Relaxed structures from a DFT study of the aqueous cleavage of the Si-O bond of Si(CH3)3-OSi(OH)3 (a cluster model of a silylated oxide or low-k film) by H2F3⁻; 3 further explicit waters

They can include metastable forms and fragments. Learned potentials proposed many of the starting structures.

The reactants' complex (3 C, 3 F, 20 H, 7 O and 2 Si atoms, charge -1, singlet), relaxed in B3LYP-D4 in a continuum of water:
35
pbc="F F F"
C -2.209 -2.442 -0.225
Si -1.601 -1.383 1.183
C -3.016 -0.664 2.158
C -0.423 -2.319 2.277
O -0.727 -0.093 0.528
Si -0.936 0.972 -0.702
O -0.141 2.313 -0.232
O -0.423 0.397 -2.132
O -2.54 1.226 -0.959
F 3.339 2.219 -1.675
F 2.728 -1.785 -0.321
F 3.303 2.031 0.615
O 1.953 -0.165 1.269
O 2.17 -0.076 -2.453
O 1.191 3.734 -2.071
H -1.366 -2.81 -0.832
H -2.888 -1.877 -0.885
H -2.76 -3.315 0.162
H -3.681 -0.071 1.509
H -3.616 -1.466 2.619
H -2.646 -0.008 2.963
H -0.028 -1.68 3.082
H -0.945 -3.171 2.743
H 0.429 -2.715 1.701
H 0.288 2.876 -0.933
H 0.553 0.215 -2.254
H -3.073 1.568 -0.226
H 2.4 0.69 1.053
H 3.331 2.127 -0.457
H 2.399 -1.098 0.383
H 0.995 -0.044 1.076
H 2.642 0.751 -2.197
H 2.421 -0.732 -1.772
H 2.026 3.205 -2.025
H 0.851 3.595 -2.968

The products' complex (3 C, 3 F, 20 H, 7 O and 2 Si atoms, charge -1, singlet), relaxed in B3LYP-D4 in a continuum of water:
35
pbc="F F F"
C -3.616 -0.933 2.098
Si -2.024 -0.961 1.143
C -1.084 -2.545 1.373
C -0.992 0.554 1.427
O 0.53 0.01 -3.518
Si 1.762 -0.291 -2.489
O 2.64 1.02 -2.074
O 2.868 -1.207 -3.293
O 1.123 -1.036 -1.185
F -2.462 -0.915 -0.462
F 1.531 2.797 -0.52
F -0.677 3.186 -1.077
O 2.36 1.726 1.766
O -1.684 1.017 -2.382
O 2.41 -0.933 1.165
H -4.242 -1.808 1.857
H -3.403 -0.954 3.18
H -4.193 -0.019 1.883
H -0.749 -2.629 2.42
H -0.195 -2.579 0.726
H -1.718 -3.417 1.146
H -1.587 1.47 1.285
H -0.601 0.556 2.458
H -0.136 0.584 0.738
H 2.221 1.704 -1.489
H 2.562 -2.034 -3.693
H 1.624 -1.019 -0.325
H 0.328 3.011 -0.814
H -1.367 1.798 -1.877
H 3.236 2.102 1.94
H 2.05 2.169 0.937
H -0.311 0.369 -3.119
H -1.984 0.381 -1.707
H 3.337 -1.203 1.077
H 2.444 0.03 1.404

An intermediate (3 C, 3 F, 20 H, 7 O and 2 Si atoms, charge -1, singlet), relaxed in B3LYP-D4 in a continuum of water:
35
pbc="F F F"
C -1.177 -0.245 2.643
Si -0.817 0.032 0.812
C -0.76 1.808 0.182
C -0.708 -1.442 -0.368
O 1.062 0.026 1.094
Si 2.056 -0.821 2.028
O 3.621 -0.652 1.563
O 2.144 -0.341 3.601
O 1.617 -2.418 2.08
F 4.121 -0.534 -1.134
F -2.686 0.025 0.453
F 0.564 0.185 -3.283
O -3.472 0.53 -1.965
O 2.16 0.8 -1.2
O -1.505 1.365 -3.513
H -0.807 -1.231 2.969
H -0.658 0.514 3.252
H -2.25 -0.197 2.876
H -0.721 1.822 -0.92
H -1.667 2.357 0.479
H 0.119 2.355 0.554
H -1.255 -1.239 -1.302
H 0.323 -1.724 -0.629
H -1.193 -2.317 0.099
H 3.848 -0.686 0.611
H 1.336 -0.407 4.13
H 1.192 -2.784 1.291
H -3.176 0.311 -1.038
H 1.549 0.559 -1.934
H -2.235 1.032 -2.904
H -3.862 -0.286 -2.312
H 1.701 0.547 -0.343
H 3.247 0.063 -1.231
H -0.339 0.697 -3.359
H -1.375 2.298 -3.283
